Relaxed surfaces of LuCuZn2O4 (R-3m)

Miller indices refer to the conventional cell with roughly a = 3.3 Å, c = 32.5 Å. A slab's termination, or an adsorbate's site, needn't be the most stable one. Unless it was free, the lattice is the bulk crystal's, which may come from another functional.

A (10-14) slab (4 Cu, 4 Lu, 16 O and 8 Zn atoms), relaxed in r2SCAN:
32
Lattice="3.3239 0 0 0 11.5315 0 0 0 24.6036" pbc="T T F"
O 1.662 8.302 7.678
O 0 5.563 7.81
Zn 1.662 6.395 8.146
Lu 0 9.412 8.228
Cu 0 3.91 8.456
Zn 1.662 1.298 8.629
O 1.662 10.958 8.68
O 0 2.14 8.991
O 1.662 6.527 10.308
O 0 9.204 10.36
Cu 1.662 4.807 10.942
Zn 0 7.254 10.949
Lu 1.662 10.527 10.934
Zn 0 2.318 11.025
O 0 0.381 11.478
O 1.662 3.092 11.653
O 0 7.482 12.95
O 1.662 10.192 13.125
Zn 1.662 8.256 13.579
Lu 0 0.046 13.67
Zn 1.662 3.319 13.654
Cu 0 5.766 13.662
O 1.662 1.37 14.244
O 0 4.046 14.296
O 1.662 8.433 15.613
O 0 11.147 15.924
Zn 0 9.275 15.975
Cu 1.662 6.664 16.147
Lu 1.662 1.161 16.375
Zn 0 4.178 16.457
O 1.662 5.011 16.794
O 0 2.272 16.926

A (1 0 -1 10) slab (5 Cu, 5 Lu, 20 O and 10 Zn atoms), relaxed in r2SCAN:
40
Lattice="3.3239 0 0 0 14.5022 0 0 0 26.2993" pbc="T T F"
O 0 13.836 7.781
Zn 1.662 14.484 8.338
O 0 3.581 8.76
Lu 1.662 4.954 8.777
O 0 6.382 8.772
Cu 0 12.474 8.976
O 1.662 1.116 9.92
Zn 0 2.184 10.026
Zn 1.662 10.124 10.136
O 0 11.053 10.148
Lu 0 6.919 10.781
O 1.662 5.465 10.92
O 1.662 8.437 10.939
Cu 1.662 14.267 11.158
O 0 2.909 11.92
Zn 1.662 3.926 12.141
Zn 0 11.85 12.097
O 1.662 12.835 12.317
Cu 0 1.537 13.15
O 0 7.331 13.114
Lu 1.662 8.788 13.15
O 0 10.246 13.185
O 1.662 4.742 13.982
Zn 0 5.727 14.203
Zn 1.662 13.651 14.158
O 0 0.166 14.38
Cu 1.662 3.31 15.142
O 1.662 9.139 15.36
O 1.662 12.112 15.379
Lu 0 10.658 15.519
O 0 6.523 16.152
Zn 1.662 7.453 16.164
Zn 0 0.89 16.273
O 1.662 1.959 16.38
Cu 0 5.103 17.324
O 0 11.195 17.527
Lu 1.662 12.623 17.522
O 0 13.996 17.54
Zn 1.662 3.093 17.961
O 0 3.741 18.519

A (11-20) slab (7 Cu, 7 Lu, 28 O and 14 Zn atoms), relaxed in r2SCAN:
56
Lattice="5.7572 0 0 1.9191 10.874 0 0 0 25.2118" pbc="T T F"
O 1.774 1.141 7.634
O 5.902 9.733 7.634
Lu 0 0 7.68
O 3.88 3.635 7.717
O 3.796 7.239 7.717
Cu 3.838 5.437 7.805
Zn 2.18 2.936 7.952
Zn 5.496 7.938 7.952
Lu 2.879 0 9.143
O 4.819 1.091 9.2
O 2.858 9.783 9.2
Zn 4.864 3.107 9.284
Zn 2.812 7.767 9.284
O 1.003 3.608 9.36
Cu 0.96 5.437 9.393
O 6.673 7.266 9.36
Lu 0 0 10.938
O 1.933 1.076 10.908
O 5.743 9.798 10.908
Zn 1.987 3.037 10.992
O 3.886 3.591 10.967
Cu 3.838 5.437 10.953
O 3.79 7.283 10.967
Zn 5.69 7.837 10.992
Lu 2.879 0 12.606
O 4.816 1.091 12.606
Zn 4.848 3.069 12.606
O 0.999 3.598 12.606
Cu 0.96 5.437 12.606
O 6.677 7.276 12.606
Zn 2.828 7.805 12.606
O 2.861 9.783 12.606
Zn 1.987 3.037 14.219
O 3.886 3.591 14.245
O 3.79 7.283 14.245
Zn 5.69 7.837 14.219
Lu 0 0 14.273
O 1.933 1.076 14.303
Cu 3.838 5.437 14.259
O 5.743 9.798 14.303
Cu 0.96 5.437 15.818
Zn 4.864 3.107 15.927
O 1.003 3.608 15.851
O 6.673 7.266 15.851
Zn 2.812 7.767 15.927
O 4.819 1.091 16.012
O 2.858 9.783 16.012
Lu 2.879 0 16.068
Zn 2.18 2.936 17.26
Zn 5.496 7.938 17.26
Cu 3.838 5.437 17.407
Lu 0 0 17.532
O 3.88 3.635 17.495
O 3.796 7.239 17.495
O 1.774 1.141 17.578
O 5.902 9.733 17.578

A (10-17) slab (10 Cu, 10 Lu, 40 O and 20 Zn atoms), relaxed in r2SCAN:
80
Lattice="6.6478 0 0 -1.662 12.7812 0 0 0 27.4853" pbc="T T F"
O 1.669 6.883 8.581
O 4.979 6.857 8.604
Zn 1.673 11.59 8.579
Zn 4.976 11.591 8.577
Cu 1.664 1.72 8.736
O 3.325 12.47 8.698
O 0.001 12.553 8.657
Lu 3.328 8.117 8.842
Lu -0.004 8.1 8.858
O 1.64 9.719 8.964
O 5.007 9.717 8.957
O 0.025 4.165 9.234
O 3.297 4.156 9.23
Zn 4.982 5.07 9.426
Zn 1.665 5.141 9.463
Cu 0.02 2.691 10.231
Cu 3.305 2.687 10.233
Zn 4.986 0.207 10.59
Zn 1.663 0.202 10.749
O -0.001 8.305 10.981
O 3.325 8.308 10.964
O -0.022 1.111 11.203
O 3.348 1.11 11.208
Lu 1.665 9.737 11.253
Lu 4.983 9.739 11.254
O 4.983 5.643 11.492
O 1.664 5.66 11.514
O 0 11.194 11.512
O 3.324 11.193 11.504
Zn -0.008 6.539 11.983
Zn 3.331 6.547 11.983
Cu 1.663 4.137 12.545
Cu 4.984 4.132 12.535
Zn -0.004 1.678 13.104
Zn 3.328 1.681 13.109
O 1.669 9.829 13.45
O 4.979 9.83 13.45
O 1.66 2.607 13.589
O 4.988 2.614 13.592
Lu 3.323 11.291 13.717
Lu 0.001 11.246 13.768
O -0.002 7.141 13.893
O 3.326 7.148 13.897
O 1.655 12.708 14.036
O 4.993 12.707 14.036
Zn 1.657 8.075 14.376
Zn 4.99 8.078 14.381
Cu 3.322 5.618 14.941
Cu 0.002 5.624 14.951
Zn 1.655 3.209 15.502
Zn 4.994 3.217 15.502
O 0.002 4.113 15.993
O 3.322 4.095 15.972
O 0 11.344 15.982
O 3.324 11.343 15.974
Lu 0.003 0.016 16.231
Lu 3.321 0.019 16.233
O 1.638 8.646 16.277
O 5.008 8.645 16.282
O 1.661 1.448 16.521
O 4.987 1.451 16.504
Zn 3.323 9.554 16.736
Zn 0 9.548 16.895
Cu 1.681 7.068 17.252
Cu 4.966 7.065 17.255
Zn 3.321 4.615 18.022
Zn 0.003 4.686 18.059
O 1.688 5.599 18.255
O 4.961 5.591 18.251
O 3.346 0.037 18.521
O 6.627 0.039 18.528
Lu 1.658 1.639 18.644
Lu 4.99 1.655 18.627
Cu 3.321 8.035 18.75
O 3.323 9.983 18.828
O -0.001 10.066 18.788
O 0.007 2.899 18.881
O 3.317 2.873 18.905
Zn 1.65 10.947 18.906
Zn 4.996 10.946 18.908
